Relaxed structures from a DFT study of gaseous Pd(CO); name: carbonylpalladium

They can include metastable forms and fragments. An ion may have rearranged or come apart. Learned potentials proposed many of the starting structures.

The neutral form of Pd(CO) (1 C, 1 O and 1 Pd atoms, singlet), relaxed in ωB97X-D3(BJ):
3
pbc="F F F"
Pd 1.594 -0.005 0.292
C -0.237 0.001 -0.043
O -1.357 0.005 -0.248

The cation of Pd(CO) (1 C, 1 O and 1 Pd atoms, charge +1, doublet), relaxed in ωB97X-D3(BJ):
3
pbc="F F F"
Pd 0.729 0.399 -1.488
C -0.126 -0.069 0.257
O -0.603 -0.33 1.231

The anion of Pd(CO) (1 C, 1 O and 1 Pd atoms, charge -1, doublet), relaxed in ωB97X-D3(BJ):
3
pbc="F F F"
Pd 1.578 0 0.307
C -0.223 0.001 -0.044
O -1.355 -0.001 -0.264
